Relaxed structures: Fm-3m CaF2(111) on R-3m GeSb2Te4(0001)

4 cells of CaF2(111) on 3 of GeSb2Te4(0001), with [1-10] along [10-10]; the film is strained by −3.9% and −3.9% in the plane and +4.2% along its normal. The learned potential PET-MAD placed the film on the substrate, for up to three pairs of terminations. DFT then relaxed up to 6 Å on each side of the interface, with the rest of the substrate held and the rest of the film rigid, and the same atoms of each slab alone.

The strained slab of Fm-3m CaF2(111) alone (24 Ca and 48 F atoms), relaxed in r2SCAN+rVV10:
72
Lattice="0 7.3783 0 -6.3898 -3.6891 0 0 0 32" pbc="T T F"
F -5.321 -3.004 6.98
F -2.126 -1.159 6.98
F -5.321 0.685 6.98
F -2.126 2.53 6.98
Ca -4.256 -1.159 7.855
Ca -1.061 0.685 7.856
Ca -4.256 2.53 7.855
Ca -1.061 4.374 7.855
F -6.386 -1.159 8.707
F -3.191 0.685 8.707
F -6.386 2.529 8.707
F -3.191 4.374 8.706
F -4.258 -1.159 10.254
F -1.063 0.686 10.253
F -4.258 2.531 10.254
F -1.064 4.375 10.253
Ca -6.388 -1.158 11.105
Ca -3.193 0.686 11.105
Ca -6.388 2.531 11.105
Ca -3.194 4.376 11.105
F -5.324 -3.003 11.952
F -2.128 -1.158 11.952
F -5.323 0.686 11.952
F -2.128 2.531 11.952
F -3.196 0.688 13.517
F -0.001 2.532 13.517
F -3.196 4.377 13.517
F -0.001 6.222 13.517
Ca -5.325 -3.002 14.365
Ca -2.13 -1.157 14.365
Ca -5.325 0.688 14.365
Ca -2.13 2.532 14.365
F -4.26 -1.158 15.212
F -1.066 0.687 15.212
F -4.26 2.532 15.212
F -1.066 4.376 15.212
F -5.326 -3.001 16.783
F -2.131 -1.157 16.783
F -5.326 0.688 16.783
F -2.131 2.532 16.783
Ca -4.26 -1.157 17.63
Ca -1.066 0.688 17.63
Ca -4.26 2.532 17.63
Ca -1.066 4.377 17.63
F -3.196 0.687 18.477
F -0.001 2.532 18.477
F -3.196 4.376 18.477
F -0.001 6.221 18.477
F -4.262 -1.158 20.048
F -1.067 0.686 20.048
F -4.262 2.531 20.048
F -1.067 4.375 20.048
Ca -3.201 0.687 20.903
Ca -0.006 2.532 20.903
Ca -3.201 4.377 20.903
Ca -0.006 6.221 20.903
F -5.327 -3.002 21.748
F -2.132 -1.158 21.748
F -5.327 0.687 21.748
F -2.132 2.531 21.748
F -6.388 -1.157 23.296
F -3.193 0.688 23.296
F -6.388 2.533 23.296
F -3.193 4.377 23.296
Ca -5.324 -3.003 24.156
Ca -2.129 -1.158 24.156
Ca -5.324 0.686 24.156
Ca -2.129 2.531 24.156
F -4.258 -1.154 25.041
F -1.063 0.69 25.041
F -4.258 2.535 25.041
F -1.063 4.379 25.041
